Relaxed structures from a DFT study of TiCpCl2 adsorbed on Si/Ti-terminated C54-TiSi2(131) (axes a < b < c)

They can include metastable forms and reference structures, such as a clean host or a free molecule. Learned potentials proposed many of the starting structures, and made any amorphous part.

A slab (C5Cl2H5Si48Ti25), relaxed in rev-vdW-DF2 with the first 36 atoms held:
85
Lattice="11.2998 0 0 -0.3276 9.7828 0 0 0 25" pbc="T T F"
Ti 2.534 0.134 6.02
Si -0.004 1.211 6
Si 8.731 2.317 6.04
Ti 6.192 3.394 6.02
Si 3.653 4.472 6
Si 1.088 5.578 6.04
Ti 9.849 6.655 6.02
Si 7.311 7.733 6
Si 4.746 8.839 6.04
Si 6.667 0.95 6.575
Si 4.103 2.057 6.615
Ti 1.564 3.134 6.596
Si 10.325 4.211 6.575
Si 7.76 5.317 6.615
Ti 5.221 6.395 6.596
Si 2.682 7.472 6.575
Si 0.117 8.578 6.615
Ti 8.879 9.656 6.596
Si 4.083 0.167 8.302
Si 1.518 1.274 8.342
Ti 10.279 2.351 8.322
Si 7.74 3.428 8.302
Si 5.175 4.535 8.342
Ti 2.636 5.612 8.322
Si 0.098 6.689 8.302
Si 8.832 7.796 8.342
Ti 6.294 8.873 8.322
Si 8.189 1.013 8.918
Ti 5.651 2.09 8.898
Si 3.112 3.168 8.878
Si 0.547 4.274 8.918
Ti 9.308 5.351 8.898
Si 6.769 6.428 8.878
Si 4.204 7.535 8.918
Ti 1.666 8.612 8.898
Si 10.427 9.69 8.878
Si 0.518 2.378 10.62
Si 4.178 5.644 10.618
Si 7.826 8.919 10.622
Si 5.585 0.259 10.683
Ti 3.053 1.329 10.669
Si 9.249 3.522 10.687
Ti 6.701 4.598 10.68
Si 1.624 6.764 10.664
Ti 10.355 7.863 10.712
Ti 9.733 1.034 11.239
Si 7.217 2.154 11.158
Ti 2.1 4.286 11.185
Si 10.883 5.411 11.199
Ti 5.746 7.562 11.178
Si 3.236 8.663 11.189
Si 4.61 3.256 11.277
Si 8.268 6.524 11.268
Si 0.635 9.78 11.329
Ti 7.123 0.288 12.864
Si 4.67 1.276 12.902
Ti 10.795 3.546 12.878
Si 8.334 4.601 12.934
Ti 3.157 6.788 12.873
Si 0.685 7.823 12.918
Si 1.985 2.482 13.014
Si 5.642 5.753 12.988
Si 9.297 9.023 13.127
Si 8.662 2.192 13.415
Ti 6.203 3.272 13.437
Si -0.004 1.077 13.525
Si 3.626 4.302 13.484
Si 1.177 5.304 13.497
Ti 9.896 6.563 13.539
Si 7.236 7.599 13.459
Si 4.803 8.588 13.495
Ti 2.223 9.732 13.568
Ti 10.886 9.079 15.441
H 8.472 0.662 15.799
Cl 10.389 6.7 15.84
Cl 1.99 9.094 15.847
H 10.616 2.301 16.047
C 9.368 0.46 16.379
C 10.508 1.317 16.492
C 9.266 9.114 17.195
H 8.589 8.271 17.305
C 0.123 0.699 17.377
H 1.096 1.094 17.656
C 10.548 9.242 17.793
H -0.27 8.513 18.44

A slab (C5Cl2H5Si48Ti25), relaxed in rev-vdW-DF2 with the first 36 atoms held:
85
Lattice="11.2998 0 0 -0.3276 9.7828 0 0 0 25" pbc="T T F"
Ti 2.534 0.134 6.02
Si -0.004 1.211 6
Si 8.731 2.317 6.04
Ti 6.192 3.394 6.02
Si 3.653 4.472 6
Si 1.088 5.578 6.04
Ti 9.849 6.655 6.02
Si 7.311 7.733 6
Si 4.746 8.839 6.04
Si 6.667 0.95 6.575
Si 4.103 2.057 6.615
Ti 1.564 3.134 6.596
Si 10.325 4.211 6.575
Si 7.76 5.317 6.615
Ti 5.221 6.395 6.596
Si 2.682 7.472 6.575
Si 0.117 8.578 6.615
Ti 8.879 9.656 6.596
Si 4.083 0.167 8.302
Si 1.518 1.274 8.342
Ti 10.279 2.351 8.322
Si 7.74 3.428 8.302
Si 5.175 4.535 8.342
Ti 2.636 5.612 8.322
Si 0.098 6.689 8.302
Si 8.832 7.796 8.342
Ti 6.294 8.873 8.322
Si 8.189 1.013 8.918
Ti 5.651 2.09 8.898
Si 3.112 3.168 8.878
Si 0.547 4.274 8.918
Ti 9.308 5.351 8.898
Si 6.769 6.428 8.878
Si 4.204 7.535 8.918
Ti 1.666 8.612 8.898
Si 10.427 9.69 8.878
Si 0.521 2.384 10.618
Si 4.169 5.659 10.622
Si 7.833 8.9 10.62
Si 5.592 0.261 10.687
Ti 3.044 1.337 10.68
Si 9.267 3.503 10.664
Ti 6.698 4.603 10.712
Si 1.601 6.782 10.683
Ti 10.368 7.851 10.668
Ti 9.743 1.025 11.185
Si 7.226 2.152 11.199
Ti 2.089 4.301 11.179
Si 10.878 5.403 11.189
Ti 5.749 7.556 11.239
Si 3.233 8.676 11.159
Si 4.611 3.263 11.269
Si 8.278 6.519 11.327
Si 0.625 9.778 11.277
Ti 7.138 0.285 12.876
Si 4.678 1.339 12.934
Ti 10.799 3.527 12.872
Si 8.328 4.563 12.918
Ti 3.138 6.809 12.865
Si 0.685 7.798 12.902
Si 1.985 2.492 12.988
Si 9.301 9.005 13.014
Si 5.637 5.764 13.129
Ti 2.546 0.011 13.437
Si 4.675 8.711 13.417
Si -0.032 1.042 13.485
Si 8.819 2.044 13.496
Ti 6.239 3.304 13.541
Si 3.579 4.338 13.459
Si 1.144 5.327 13.495
Si 7.314 7.597 13.517
Ti 9.865 6.473 13.567
Ti 7.227 5.83 15.442
Cl 6.74 3.449 15.841
Cl 9.632 5.852 15.85
H 4.416 7.022 15.861
H 6.442 8.817 15.961
C 5.347 6.907 16.409
C 6.425 7.845 16.443
C 5.685 5.833 17.265
C 7.421 7.328 17.304
H 5.071 4.956 17.446
H 8.376 7.799 17.518
C 6.978 6.073 17.796
H 7.537 5.407 18.45

A slab (C5Cl2H5Si48Ti25), relaxed in rev-vdW-DF2 with the first 36 atoms held:
85
Lattice="11.2998 0 0 -0.3276 9.7828 0 0 0 25" pbc="T T F"
Ti 2.534 0.134 6.02
Si -0.004 1.211 6
Si 8.731 2.317 6.04
Ti 6.192 3.394 6.02
Si 3.653 4.472 6
Si 1.088 5.578 6.04
Ti 9.849 6.655 6.02
Si 7.311 7.733 6
Si 4.746 8.839 6.04
Si 6.667 0.95 6.575
Si 4.103 2.057 6.615
Ti 1.564 3.134 6.596
Si 10.325 4.211 6.575
Si 7.76 5.317 6.615
Ti 5.221 6.395 6.596
Si 2.682 7.472 6.575
Si 0.117 8.578 6.615
Ti 8.879 9.656 6.596
Si 4.083 0.167 8.302
Si 1.518 1.274 8.342
Ti 10.279 2.351 8.322
Si 7.74 3.428 8.302
Si 5.175 4.535 8.342
Ti 2.636 5.612 8.322
Si 0.098 6.689 8.302
Si 8.832 7.796 8.342
Ti 6.294 8.873 8.322
Si 8.189 1.013 8.918
Ti 5.651 2.09 8.898
Si 3.112 3.168 8.878
Si 0.547 4.274 8.918
Ti 9.308 5.351 8.898
Si 6.769 6.428 8.878
Si 4.204 7.535 8.918
Ti 1.666 8.612 8.898
Si 10.427 9.69 8.878
Si 0.515 2.39 10.648
Si 4.18 5.658 10.626
Si 7.845 8.92 10.605
Si 5.58 0.265 10.676
Ti 3.052 1.336 10.675
Si 9.264 3.511 10.698
Ti 6.71 4.606 10.687
Si 1.618 6.767 10.677
Ti 10.369 7.832 10.661
Si 7.209 2.154 11.167
Ti 2.106 4.295 11.171
Si 10.882 5.383 11.205
Ti 5.745 7.589 11.184
Si 3.239 8.671 11.171
Si 0.649 9.751 11.219
Ti 9.732 1.042 11.311
Si 4.617 3.262 11.288
Si 8.275 6.549 11.266
Ti 7.118 0.248 12.845
Si 4.683 1.301 12.945
Si 8.284 4.631 12.859
Ti 3.147 6.804 12.875
Si 0.696 7.785 12.909
Si 2.021 2.491 12.98
Ti 10.783 3.522 13.007
Si 5.61 5.769 12.963
Si 9.245 8.9 12.973
Si 0.117 0.886 13.338
Si 8.592 2.159 13.418
Ti 2.229 9.771 13.434
Ti 6.205 3.31 13.47
Si 3.61 4.331 13.492
Si 1.158 5.347 13.457
Si 7.157 7.593 13.517
Si 4.74 8.646 13.513
Ti 9.87 6.492 13.553
Ti 8.619 3.958 15.288
H 5.458 3.244 15.424
Cl 10.822 3.089 15.547
C 6.448 3.426 15.916
Cl 9.66 6.207 15.855
H 7.252 1.344 16.199
H 6.328 5.616 16.391
C 7.278 2.394 16.474
C 6.773 4.644 16.596
C 8.129 2.988 17.433
C 7.81 4.37 17.515
H 8.909 2.479 17.992
H 8.308 5.098 18.15

A slab (C5Cl2H5Si48Ti25), relaxed in rev-vdW-DF2 with the first 36 atoms held:
85
Lattice="11.2998 0 0 -0.3276 9.7828 0 0 0 25" pbc="T T F"
Ti 2.534 0.134 6.02
Si -0.004 1.211 6
Si 8.731 2.317 6.04
Ti 6.192 3.394 6.02
Si 3.653 4.472 6
Si 1.088 5.578 6.04
Ti 9.849 6.655 6.02
Si 7.311 7.733 6
Si 4.746 8.839 6.04
Si 6.667 0.95 6.575
Si 4.103 2.057 6.615
Ti 1.564 3.134 6.596
Si 10.325 4.211 6.575
Si 7.76 5.317 6.615
Ti 5.221 6.395 6.596
Si 2.682 7.472 6.575
Si 0.117 8.578 6.615
Ti 8.879 9.656 6.596
Si 4.083 0.167 8.302
Si 1.518 1.274 8.342
Ti 10.279 2.351 8.322
Si 7.74 3.428 8.302
Si 5.175 4.535 8.342
Ti 2.636 5.612 8.322
Si 0.098 6.689 8.302
Si 8.832 7.796 8.342
Ti 6.294 8.873 8.322
Si 8.189 1.013 8.918
Ti 5.651 2.09 8.898
Si 3.112 3.168 8.878
Si 0.547 4.274 8.918
Ti 9.308 5.351 8.898
Si 6.769 6.428 8.878
Si 4.204 7.535 8.918
Ti 1.666 8.612 8.898
Si 10.427 9.69 8.878
Si 0.516 2.384 10.634
Si 4.179 5.658 10.622
Si 7.843 8.916 10.612
Si 5.591 0.269 10.684
Ti 3.054 1.335 10.671
Si 9.256 3.51 10.693
Ti 6.707 4.602 10.676
Si 1.617 6.777 10.679
Ti 10.366 7.833 10.668
Si 7.213 2.163 11.194
Ti 2.106 4.302 11.178
Si 10.892 5.388 11.203
Ti 5.742 7.588 11.161
Si 3.244 8.674 11.168
Si 0.638 9.762 11.248
Ti 9.722 1.038 11.293
Si 4.618 3.264 11.296
Si 8.271 6.536 11.283
Ti 7.138 0.267 12.866
Si 4.689 1.304 12.931
Ti 10.8 3.511 12.929
Si 8.325 4.581 12.862
Si 5.621 5.772 12.94
Ti 3.142 6.811 12.875
Si 0.691 7.771 12.921
Si 2.011 2.49 12.965
Si 9.272 8.902 12.974
Si 0.088 0.946 13.365
Ti 2.232 9.774 13.431
Si 8.682 2.165 13.49
Si 3.606 4.338 13.481
Si 1.143 5.332 13.502
Si 7.15 7.595 13.477
Si 4.755 8.644 13.505
Ti 6.208 3.323 13.553
Ti 9.863 6.475 13.553
Ti 8.823 3.849 15.424
H 0.39 2.719 15.721
Cl 9.252 6.272 15.825
H 9.684 0.894 15.884
Cl 6.439 3.867 15.858
C 10.773 2.818 16.297
C 9.715 1.861 16.381
C 10.457 3.886 17.169
C 8.752 2.359 17.29
H 11.061 4.776 17.317
H 7.812 1.876 17.544
C 9.196 3.621 17.764
H 8.657 4.275 18.446

A slab (C5Cl2H5Si48Ti25), relaxed in rev-vdW-DF2 with the first 36 atoms held:
85
Lattice="11.2998 0 0 -0.3276 9.7828 0 0 0 25" pbc="T T F"
Ti 2.534 0.134 6.02
Si -0.004 1.211 6
Si 8.731 2.317 6.04
Ti 6.192 3.394 6.02
Si 3.653 4.472 6
Si 1.088 5.578 6.04
Ti 9.849 6.655 6.02
Si 7.311 7.733 6
Si 4.746 8.839 6.04
Si 6.667 0.95 6.575
Si 4.103 2.057 6.615
Ti 1.564 3.134 6.596
Si 10.325 4.211 6.575
Si 7.76 5.317 6.615
Ti 5.221 6.395 6.596
Si 2.682 7.472 6.575
Si 0.117 8.578 6.615
Ti 8.879 9.656 6.596
Si 4.083 0.167 8.302
Si 1.518 1.274 8.342
Ti 10.279 2.351 8.322
Si 7.74 3.428 8.302
Si 5.175 4.535 8.342
Ti 2.636 5.612 8.322
Si 0.098 6.689 8.302
Si 8.832 7.796 8.342
Ti 6.294 8.873 8.322
Si 8.189 1.013 8.918
Ti 5.651 2.09 8.898
Si 3.112 3.168 8.878
Si 0.547 4.274 8.918
Ti 9.308 5.351 8.898
Si 6.769 6.428 8.878
Si 4.204 7.535 8.918
Ti 1.666 8.612 8.898
Si 10.427 9.69 8.878
Si 0.512 2.399 10.621
Si 4.175 5.637 10.616
Si 7.843 8.9 10.613
Si 5.615 0.245 10.663
Ti 3.059 1.315 10.665
Si 9.248 3.522 10.695
Ti 6.715 4.592 10.671
Si 1.607 6.78 10.69
Ti 10.361 7.85 10.668
Ti 9.728 1.046 11.19
Si 7.228 2.144 11.177
Ti 2.079 4.301 11.25
Si 10.87 5.402 11.165
Ti 5.753 7.555 11.192
Si 3.247 8.67 11.197
Si 0.953 0.004 11.255
Si 4.622 3.241 11.304
Si 8.272 6.514 11.283
Ti 7.156 0.277 12.866
Ti 10.819 3.549 12.917
Ti 3.162 6.819 12.887
Si 0.684 7.882 12.929
Si 4.692 1.293 12.996
Si 2.046 2.433 12.964
Si 8.345 4.544 12.977
Si 5.661 5.73 12.969
Si 9.313 9.001 12.954
Si 11.227 1.066 13.425
Si 1.022 5.506 13.414
Ti 2.568 0.045 13.54
Si 8.745 2.128 13.52
Ti 6.2 3.238 13.458
Si 3.651 4.355 13.478
Ti 9.864 6.547 13.453
Si 7.269 7.578 13.492
Si 4.821 8.609 13.501
Ti 3.634 2.555 15.308
H 6.734 3.668 15.41
Cl 1.422 3.394 15.776
Cl 2.797 0.273 15.858
C 5.776 3.352 15.895
H 4.728 5.323 16.157
H 6.168 1.197 16.382
C 4.828 4.279 16.444
C 5.602 2.107 16.576
C 4.071 3.596 17.422
C 4.543 2.26 17.501
H 3.242 4.012 17.987
H 4.144 1.481 18.145
